Relaxed structures: P6/mmm FeSn(0001) on P-3m1 MgBr2(0001)

4 cells of FeSn(0001) on 7 of MgBr2(0001), with [2-1-10] along [5-4-10]; the film is strained by −4.4% and −4.4% in the plane and +4.8% along its normal. The learned potential PET-MAD placed the film on the substrate, for up to three pairs of terminations. DFT then relaxed up to 6 Å on each side of the interface, with the rest of the substrate held and the rest of the film rigid, and the same atoms of each slab alone.

The interface (42 Br, 36 Fe, 21 Mg and 36 Sn atoms), relaxed in r2SCAN+rVV10:
135
Lattice="-1.9118 9.9341 0 -7.6472 -6.6227 0 0 0 44.8" pbc="T T F"
Br -7.645 -2.206 7.012
Br -3.822 -2.206 7.012
Br -5.733 1.105 7.012
Br -1.91 1.105 7.012
Br -7.645 4.416 7.012
Br -3.822 4.416 7.012
Br -1.91 7.728 7.012
Mg -5.735 -3.309 8.514
Mg -7.647 0.002 8.514
Mg -3.823 0.002 8.514
Mg 0 0.002 8.514
Mg -5.735 3.314 8.514
Mg -1.912 3.314 8.514
Mg -3.823 6.625 8.514
Br -7.645 -4.414 10.009
Br -5.733 -1.102 10.009
Br -1.909 -1.103 10.009
Br -7.645 2.209 10.009
Br -3.821 2.209 10.009
Br -5.733 5.52 10.009
Br -1.909 5.52 10.009
Br -7.647 -2.208 13.269
Br -3.824 -2.208 13.269
Br -5.735 1.104 13.269
Br -1.912 1.104 13.269
Br -7.647 4.415 13.269
Br -3.824 4.415 13.269
Br -1.912 7.727 13.269
Mg -5.735 -3.311 14.767
Mg -7.647 0 14.767
Mg -3.824 0 14.767
Mg 0 0 14.767
Mg -5.735 3.311 14.767
Mg -1.912 3.311 14.767
Mg -3.824 6.623 14.767
Br -7.647 -4.415 16.264
Br -5.735 -1.104 16.264
Br -1.912 -1.104 16.264
Br -7.647 2.208 16.264
Br -3.824 2.208 16.264
Br -5.735 5.519 16.264
Br -1.912 5.519 16.264
Br -7.66 -2.193 19.512
Br -3.821 -2.2 19.51
Br -5.735 1.105 19.511
Br -1.913 1.111 19.509
Br -7.648 4.428 19.507
Br -3.825 4.424 19.515
Br -1.912 7.742 19.514
Mg -7.648 -6.61 21.016
Mg -5.748 -3.294 20.996
Mg -7.652 0.012 21.023
Mg -3.822 0.01 21.014
Mg -5.737 3.308 21.003
Mg -1.918 3.318 21.019
Mg -3.814 6.639 21.011
Br -7.641 -4.401 22.514
Br -5.739 -1.096 22.512
Br -1.912 -1.095 22.521
Br -7.647 2.221 22.517
Br -3.832 2.217 22.518
Br -5.74 5.528 22.491
Br -1.915 5.53 22.521
Sn -4.765 0.249 25.964
Sn -0.932 3.545 25.978
Sn -5.7 5.223 25.963
Sn -1.869 8.525 25.97
Fe -2.359 -0.569 26.519
Fe -6.178 -3.896 26.583
Fe -4.282 -2.237 26.637
Fe -6.669 -1.406 26.611
Fe -0.452 1.067 26.638
Fe -2.839 1.891 26.64
Fe -5.229 2.735 26.594
Fe -7.617 3.569 26.616
Fe -3.324 4.385 26.602
Fe -1.398 6.043 26.573
Fe -7.143 1.061 26.65
Fe -3.785 6.862 26.652
Sn -6.659 -5.27 28.878
Sn -5.709 -2.511 28.879
Sn -2.837 -1.953 28.869
Sn -7.623 -0.311 28.883
Sn -1.885 0.793 28.88
Sn -6.662 2.461 28.875
Sn -3.801 3.005 28.875
Sn -2.831 5.763 28.877
Fe -6.185 -3.891 31.189
Fe -4.273 -2.235 31.189
Fe -6.663 -1.408 31.189
Fe -2.361 -0.58 31.189
Sn -4.751 0.248 31.189
Fe -7.141 1.076 31.189
Fe -0.449 1.076 31.189
Fe -2.839 1.904 31.189
Fe -5.229 2.731 31.189
Fe -7.619 3.559 31.189
Sn -0.927 3.559 31.189
Fe -3.317 4.387 31.189
Sn -5.707 5.215 31.189
Fe -1.405 6.043 31.189
Fe -3.795 6.871 31.189
Sn -1.883 8.526 31.189
Sn -6.663 -5.271 33.537
Sn -5.707 -2.511 33.537
Sn -2.839 -1.96 33.537
Sn -7.619 -0.304 33.537
Sn -1.883 0.8 33.537
Sn -6.663 2.456 33.537
Sn -3.795 3.007 33.537
Sn -2.839 5.767 33.537
Fe -6.185 -3.891 35.885
Fe -4.273 -2.235 35.885
Fe -6.663 -1.408 35.885
Fe -2.361 -0.58 35.885
Sn -4.751 0.248 35.885
Fe -7.141 1.076 35.885
Fe -0.449 1.076 35.885
Fe -2.839 1.904 35.885
Fe -5.229 2.731 35.885
Fe -7.619 3.559 35.885
Sn -0.927 3.559 35.885
Fe -3.317 4.387 35.885
Sn -5.707 5.215 35.885
Fe -1.405 6.043 35.885
Fe -3.795 6.871 35.885
Sn -1.883 8.526 35.885
Sn -6.663 -5.271 38.233
Sn -5.707 -2.511 38.233
Sn -2.839 -1.96 38.233
Sn -7.619 -0.304 38.233
Sn -1.883 0.8 38.233
Sn -6.663 2.456 38.233
Sn -3.795 3.007 38.233
Sn -2.839 5.767 38.233

The strained slab of P6/mmm FeSn(0001) alone (36 Fe and 36 Sn atoms), relaxed in r2SCAN+rVV10:
72
Lattice="-1.9118 9.9341 0 -7.6472 -6.6227 0 0 0 25.6" pbc="T T F"
Sn -4.748 0.255 6.395
Sn -0.925 3.566 6.395
Sn -5.704 5.222 6.395
Sn -1.881 8.533 6.395
Fe -6.181 -3.882 7.031
Fe -2.357 -0.571 7.031
Fe -7.137 1.085 7.031
Fe -3.313 4.397 7.031
Fe -4.271 -2.229 7.056
Fe -6.66 -1.401 7.057
Fe -0.448 1.082 7.056
Fe -2.836 1.91 7.057
Fe -5.227 2.738 7.056
Fe -7.616 3.565 7.057
Fe -1.404 6.049 7.056
Fe -3.792 6.877 7.057
Sn -6.661 -5.264 9.315
Sn -5.704 -2.505 9.313
Sn -2.837 -1.953 9.315
Sn -7.616 -0.297 9.315
Sn -1.881 0.807 9.313
Sn -6.66 2.463 9.313
Sn -3.793 3.014 9.315
Sn -2.837 5.774 9.313
Fe -6.183 -3.884 11.626
Fe -4.271 -2.229 11.626
Fe -6.66 -1.401 11.626
Fe -2.359 -0.573 11.626
Sn -4.749 0.255 11.626
Fe -7.138 1.083 11.626
Fe -0.447 1.083 11.626
Fe -2.837 1.91 11.626
Fe -5.227 2.738 11.626
Fe -7.616 3.566 11.626
Sn -0.925 3.566 11.626
Fe -3.315 4.394 11.626
Sn -5.705 5.222 11.626
Fe -1.403 6.05 11.626
Fe -3.793 6.878 11.626
Sn -1.881 8.533 11.626
Sn -6.66 -5.264 13.974
Sn -5.705 -2.505 13.974
Sn -2.837 -1.953 13.974
Sn -7.616 -0.297 13.974
Sn -1.881 0.807 13.974
Sn -6.66 2.462 13.974
Sn -3.793 3.014 13.974
Sn -2.837 5.774 13.974
Fe -6.183 -3.884 16.322
Fe -4.271 -2.229 16.322
Fe -6.66 -1.401 16.322
Fe -2.359 -0.573 16.322
Sn -4.749 0.255 16.322
Fe -7.138 1.083 16.322
Fe -0.447 1.083 16.322
Fe -2.837 1.91 16.322
Fe -5.227 2.738 16.322
Fe -7.616 3.566 16.322
Sn -0.925 3.566 16.322
Fe -3.315 4.394 16.322
Sn -5.705 5.222 16.322
Fe -1.403 6.05 16.322
Fe -3.793 6.878 16.322
Sn -1.881 8.533 16.322
Sn -6.66 -5.264 18.67
Sn -5.705 -2.505 18.67
Sn -2.837 -1.953 18.67
Sn -7.616 -0.297 18.67
Sn -1.881 0.807 18.67
Sn -6.66 2.462 18.67
Sn -3.793 3.014 18.67
Sn -2.837 5.774 18.67

The interface (42 Br, 36 Fe, 21 Mg and 36 Sn atoms), relaxed in r2SCAN+rVV10:
135
Lattice="-1.9118 9.9341 0 -7.6472 -6.6227 0 0 0 44.8" pbc="T T F"
Br -7.645 -2.206 6.965
Br -3.822 -2.206 6.965
Br -5.733 1.105 6.965
Br -1.91 1.105 6.965
Br -7.645 4.416 6.965
Br -3.822 4.416 6.965
Br -1.91 7.728 6.965
Mg -5.735 -3.309 8.468
Mg -7.647 0.002 8.468
Mg -3.823 0.002 8.468
Mg 0 0.002 8.468
Mg -5.735 3.314 8.468
Mg -1.912 3.314 8.468
Mg -3.823 6.625 8.468
Br -7.645 -4.414 9.963
Br -5.733 -1.102 9.963
Br -1.909 -1.103 9.963
Br -7.645 2.209 9.963
Br -3.821 2.209 9.963
Br -5.733 5.52 9.963
Br -1.909 5.52 9.963
Br -7.647 -2.208 13.223
Br -3.824 -2.208 13.223
Br -5.735 1.104 13.223
Br -1.912 1.104 13.223
Br -7.647 4.415 13.223
Br -3.824 4.415 13.223
Br -1.912 7.727 13.223
Mg -5.735 -3.311 14.72
Mg -7.647 0 14.72
Mg -3.824 0 14.72
Mg 0 0 14.72
Mg -5.735 3.311 14.72
Mg -1.912 3.311 14.72
Mg -3.824 6.623 14.72
Br -7.647 -4.415 16.217
Br -5.735 -1.104 16.217
Br -1.912 -1.104 16.217
Br -7.647 2.208 16.217
Br -3.824 2.208 16.217
Br -5.735 5.519 16.217
Br -1.912 5.519 16.217
Br -7.636 -2.24 19.432
Br -3.79 -2.239 19.418
Br -5.712 1.079 19.418
Br -1.894 1.091 19.424
Br -7.617 4.39 19.413
Br -3.791 4.39 19.447
Br -1.891 7.686 19.422
Mg -5.707 -3.342 20.907
Mg -7.625 -0.033 20.918
Mg -3.8 -0.026 20.909
Mg -9.535 3.284 20.896
Mg -5.709 3.286 20.924
Mg -3.794 6.595 20.942
Mg -1.891 3.283 20.958
Br -7.617 -4.462 22.415
Br -5.705 -1.139 22.399
Br -1.881 -1.121 22.406
Br -7.624 2.182 22.397
Br -3.818 2.172 22.441
Br -5.716 5.504 22.426
Br -1.873 5.493 22.463
Sn -6.94 -3.417 26.107
Sn -5.999 -0.654 26.123
Sn -3.131 -0.119 26.099
Sn -7.921 1.529 26.12
Sn -2.157 2.643 26.099
Sn -6.959 4.291 26.097
Sn -4.086 4.835 26.098
Sn -3.136 7.602 26.105
Sn -4.085 -2.878 28.406
Sn -0.261 0.433 28.406
Sn -5.041 2.089 28.407
Sn -1.217 5.4 28.408
Fe -5.996 -4.534 28.487
Fe -6.473 -2.049 28.492
Fe -2.173 -1.223 28.487
Fe -4.561 -0.394 28.494
Fe -6.954 0.434 28.503
Fe -2.65 1.262 28.479
Fe -7.431 2.916 28.486
Fe -0.737 2.917 28.487
Fe -3.128 3.743 28.485
Fe -5.519 4.572 28.482
Fe -3.607 6.225 28.481
Fe -1.698 7.882 28.495
Sn -6.952 -3.431 30.782
Sn -5.995 -0.671 30.785
Sn -3.127 -0.117 30.782
Sn -7.91 1.539 30.785
Sn -2.173 2.64 30.78
Sn -6.952 4.296 30.781
Sn -4.085 4.848 30.78
Sn -3.131 7.606 30.782
Fe -5.997 -4.534 33.074
Sn -4.085 -2.878 33.074
Fe -6.474 -2.05 33.074
Fe -2.173 -1.223 33.074
Fe -4.563 -0.395 33.074
Fe -6.953 0.433 33.074
Sn -0.261 0.433 33.074
Fe -2.651 1.261 33.074
Sn -5.041 2.089 33.074
Fe -7.43 2.916 33.074
Fe -0.739 2.917 33.074
Fe -3.129 3.744 33.074
Fe -5.519 4.572 33.074
Sn -1.217 5.4 33.074
Fe -3.607 6.228 33.074
Fe -1.695 7.884 33.074
Sn -6.953 -3.43 35.422
Sn -5.997 -0.671 35.422
Sn -3.129 -0.119 35.422
Sn -7.908 1.537 35.422
Sn -2.173 2.641 35.422
Sn -6.953 4.296 35.422
Sn -4.085 4.848 35.422
Sn -3.129 7.608 35.422
Fe -5.997 -4.534 37.77
Sn -4.085 -2.878 37.77
Fe -6.474 -2.05 37.77
Fe -2.173 -1.223 37.77
Fe -4.563 -0.395 37.77
Fe -6.953 0.433 37.77
Sn -0.261 0.433 37.77
Fe -2.651 1.261 37.77
Sn -5.041 2.089 37.77
Fe -7.43 2.916 37.77
Fe -0.739 2.917 37.77
Fe -3.129 3.744 37.77
Fe -5.519 4.572 37.77
Sn -1.217 5.4 37.77
Fe -3.607 6.228 37.77
Fe -1.695 7.884 37.77

The strained slab of P6/mmm FeSn(0001) alone (36 Fe and 36 Sn atoms), relaxed in r2SCAN+rVV10:
72
Lattice="-1.9118 9.9341 0 -7.6472 -6.6227 0 0 0 25.6" pbc="T T F"
Sn -6.953 -3.434 6.965
Sn -5.995 -0.668 6.965
Sn -3.129 -0.122 6.965
Sn -7.909 1.533 6.965
Sn -2.172 2.643 6.965
Sn -6.951 4.299 6.965
Sn -4.085 4.845 6.965
Sn -3.128 7.61 6.965
Sn -4.084 -2.879 9.288
Fe -6.474 -2.051 9.348
Sn -0.261 0.433 9.288
Fe -2.65 1.26 9.348
Sn -5.04 2.088 9.288
Fe -7.43 2.916 9.348
Sn -1.216 5.4 9.288
Fe -3.606 6.228 9.348
Fe -5.996 -4.534 9.352
Fe -2.172 -1.223 9.352
Fe -4.562 -0.395 9.351
Fe -6.952 0.433 9.352
Fe -0.739 2.916 9.351
Fe -3.128 3.744 9.352
Fe -5.518 4.572 9.351
Fe -1.695 7.883 9.351
Sn -6.952 -3.43 11.663
Sn -5.996 -0.672 11.663
Sn -3.128 -0.118 11.663
Sn -7.908 1.537 11.663
Sn -2.173 2.64 11.663
Sn -6.952 4.295 11.663
Sn -4.084 4.849 11.663
Sn -3.129 7.607 11.663
Fe -5.996 -4.534 13.974
Sn -4.084 -2.879 13.974
Fe -6.474 -2.051 13.974
Fe -2.173 -1.223 13.974
Fe -4.562 -0.395 13.974
Fe -6.952 0.433 13.974
Sn -0.261 0.433 13.974
Fe -2.651 1.261 13.974
Sn -5.04 2.088 13.974
Fe -7.43 2.916 13.974
Fe -0.739 2.916 13.974
Fe -3.129 3.744 13.974
Fe -5.518 4.572 13.974
Sn -1.217 5.4 13.974
Fe -3.607 6.228 13.974
Fe -1.695 7.883 13.974
Sn -6.952 -3.43 16.322
Sn -5.996 -0.671 16.322
Sn -3.129 -0.119 16.322
Sn -7.908 1.537 16.322
Sn -2.173 2.64 16.322
Sn -6.952 4.296 16.322
Sn -4.084 4.848 16.322
Sn -3.129 7.607 16.322
Fe -5.996 -4.534 18.67
Sn -4.084 -2.879 18.67
Fe -6.474 -2.051 18.67
Fe -2.173 -1.223 18.67
Fe -4.562 -0.395 18.67
Fe -6.952 0.433 18.67
Sn -0.261 0.433 18.67
Fe -2.651 1.261 18.67
Sn -5.04 2.088 18.67
Fe -7.43 2.916 18.67
Fe -0.739 2.916 18.67
Fe -3.129 3.744 18.67
Fe -5.518 4.572 18.67
Sn -1.217 5.4 18.67
Fe -3.607 6.228 18.67
Fe -1.695 7.883 18.67

The interface (42 Br, 36 Fe, 21 Mg and 36 Sn atoms), relaxed in r2SCAN+rVV10:
135
Lattice="-1.9118 9.9341 0 -7.6472 -6.6227 0 0 0 48" pbc="T T F"
Br -7.645 -2.206 7.439
Br -3.822 -2.206 7.439
Br -5.733 1.105 7.439
Br -1.91 1.105 7.439
Br -7.645 4.416 7.439
Br -3.822 4.416 7.439
Br -1.91 7.728 7.439
Mg -5.735 -3.309 8.942
Mg -7.647 0.002 8.942
Mg -3.823 0.002 8.942
Mg 0 0.002 8.942
Mg -5.735 3.314 8.942
Mg -1.912 3.314 8.942
Mg -3.823 6.625 8.942
Br -7.645 -4.414 10.437
Br -5.733 -1.102 10.437
Br -1.909 -1.103 10.437
Br -7.645 2.209 10.437
Br -3.821 2.209 10.437
Br -5.733 5.52 10.437
Br -1.909 5.52 10.437
Br -7.647 -2.208 13.697
Br -3.824 -2.208 13.697
Br -5.735 1.104 13.697
Br -1.912 1.104 13.697
Br -7.647 4.415 13.697
Br -3.824 4.415 13.697
Br -1.912 7.727 13.697
Mg -5.735 -3.311 15.194
Mg -7.647 0 15.194
Mg -3.824 0 15.194
Mg 0 0 15.194
Mg -5.735 3.311 15.194
Mg -1.912 3.311 15.194
Mg -3.824 6.623 15.194
Br -7.647 -4.415 16.692
Br -5.735 -1.104 16.692
Br -1.912 -1.104 16.692
Br -7.647 2.208 16.692
Br -3.824 2.208 16.692
Br -5.735 5.519 16.692
Br -1.912 5.519 16.692
Br -7.673 -2.216 19.921
Br -3.816 -2.204 19.892
Br -5.75 1.109 19.928
Br -1.912 1.108 19.938
Br -7.651 4.392 19.922
Br -3.821 4.399 19.939
Br -1.916 7.726 19.933
Mg -5.734 -3.32 21.378
Mg -7.662 -0.007 21.433
Mg -3.834 0 21.412
Mg -5.739 3.304 21.447
Mg -3.828 6.622 21.419
Mg -1.914 9.929 21.446
Mg -1.917 3.304 21.462
Br -7.621 -4.422 22.932
Br -5.748 -1.134 22.883
Br -1.939 -1.097 22.924
Br -5.733 5.537 22.906
Br -7.651 2.197 22.961
Br -3.84 2.194 22.959
Br -1.921 5.518 22.955
Sn -5.4 -0.327 26.641
Sn -1.622 2.941 26.626
Sn -6.407 4.541 26.633
Sn -2.526 7.876 26.626
Sn -6.385 -3.159 28.344
Sn -2.561 0.152 28.348
Sn -3.519 5.118 28.346
Sn -7.341 1.807 28.359
Fe -4.478 -1.498 28.906
Fe -6.853 -0.675 28.907
Fe -4.951 0.98 28.934
Fe -0.656 1.815 28.902
Fe -3.033 2.637 28.911
Fe -5.434 3.468 28.913
Fe -7.816 4.292 28.914
Fe -1.129 4.286 28.916
Fe -5.911 5.939 28.91
Fe -1.608 6.777 28.911
Fe -3.988 7.603 28.9
Fe -2.086 9.252 28.913
Sn -7.343 -5.916 31.135
Sn -3.515 -2.606 31.131
Sn -8.295 -0.949 31.136
Sn -4.471 2.366 31.142
Sn -1.603 2.914 31.148
Sn -6.386 4.571 31.149
Sn -2.562 7.88 31.147
Sn -5.428 -0.4 31.15
Sn -6.383 -3.154 33.442
Fe -4.471 -1.498 33.442
Fe -6.861 -0.67 33.442
Sn -2.559 0.158 33.442
Fe -4.949 0.985 33.442
Sn -7.339 1.813 33.442
Fe -0.647 1.813 33.442
Fe -3.037 2.641 33.442
Fe -5.427 3.469 33.442
Fe -7.817 4.297 33.442
Fe -1.125 4.297 33.442
Sn -3.515 5.125 33.442
Fe -5.905 5.952 33.442
Fe -1.603 6.78 33.442
Fe -3.993 7.608 33.442
Fe -2.081 9.264 33.442
Sn -7.339 -5.913 35.79
Sn -3.515 -2.602 35.79
Sn -8.295 -0.946 35.79
Sn -5.427 -0.394 35.79
Sn -4.471 2.365 35.79
Sn -1.603 2.917 35.79
Sn -6.383 4.573 35.79
Sn -2.559 7.884 35.79
Sn -6.383 -3.154 38.138
Fe -4.471 -1.498 38.138
Fe -6.861 -0.67 38.138
Sn -2.559 0.158 38.138
Fe -4.949 0.985 38.138
Sn -7.339 1.813 38.138
Fe -0.647 1.813 38.138
Fe -3.037 2.641 38.138
Fe -5.427 3.469 38.138
Fe -7.817 4.297 38.138
Fe -1.125 4.297 38.138
Sn -3.515 5.125 38.138
Fe -5.905 5.952 38.138
Fe -1.603 6.78 38.138
Fe -3.993 7.608 38.138
Fe -2.081 9.264 38.138
Sn -7.339 -5.913 40.486
Sn -3.515 -2.602 40.486
Sn -8.295 -0.946 40.486
Sn -4.471 2.365 40.486

The strained slab of P6/mmm FeSn(0001) alone (36 Fe and 36 Sn atoms), relaxed in r2SCAN+rVV10:
72
Lattice="-1.9118 9.9341 0 -7.6472 -6.6227 0 0 0 28" pbc="T T F"
Sn -5.425 -0.386 7.179
Sn -1.602 2.926 7.179
Sn -6.381 4.581 7.179
Sn -2.558 7.893 7.179
Sn -6.387 -3.161 8.907
Sn -2.563 0.151 8.907
Sn -7.343 1.806 8.907
Sn -3.519 5.118 8.907
Fe -4.481 -1.498 9.461
Fe -6.855 -0.676 9.461
Fe -4.955 0.971 9.471
Fe -0.657 1.813 9.461
Fe -3.032 2.636 9.461
Fe -5.436 3.469 9.461
Fe -7.811 4.291 9.461
Fe -1.132 4.283 9.471
Fe -5.911 5.938 9.471
Fe -1.613 6.78 9.461
Fe -3.988 7.603 9.461
Fe -2.087 9.25 9.471
Sn -7.341 -5.918 11.69
Sn -3.518 -2.607 11.69
Sn -8.297 -0.951 11.69
Sn -5.43 -0.4 11.705
Sn -4.474 2.36 11.69
Sn -1.607 2.911 11.705
Sn -6.386 4.567 11.705
Sn -2.562 7.878 11.705
Sn -6.385 -3.156 14
Fe -4.473 -1.5 14
Fe -6.863 -0.673 14
Sn -2.561 0.155 14
Fe -4.951 0.983 14
Sn -7.341 1.811 14
Fe -0.649 1.811 14
Fe -3.039 2.639 14
Fe -5.429 3.467 14
Fe -7.819 4.294 14
Fe -1.127 4.294 14
Sn -3.517 5.122 14
Fe -5.907 5.95 14
Fe -1.605 6.778 14
Fe -3.995 7.606 14
Fe -2.083 9.261 14
Sn -7.341 -5.916 16.348
Sn -3.517 -2.604 16.348
Sn -8.297 -0.949 16.348
Sn -5.429 -0.397 16.348
Sn -4.473 2.363 16.348
Sn -1.605 2.915 16.348
Sn -6.385 4.57 16.348
Sn -2.561 7.882 16.348
Sn -6.385 -3.156 18.696
Fe -4.473 -1.5 18.696
Fe -6.863 -0.673 18.696
Sn -2.561 0.155 18.696
Fe -4.951 0.983 18.696
Sn -7.341 1.811 18.696
Fe -0.649 1.811 18.696
Fe -3.039 2.639 18.696
Fe -5.429 3.467 18.696
Fe -7.819 4.294 18.696
Fe -1.127 4.294 18.696
Sn -3.517 5.122 18.696
Fe -5.907 5.95 18.696
Fe -1.605 6.778 18.696
Fe -3.995 7.606 18.696
Fe -2.083 9.261 18.696
Sn -7.341 -5.916 21.044
Sn -3.517 -2.604 21.044
Sn -8.297 -0.949 21.044
Sn -4.473 2.363 21.044
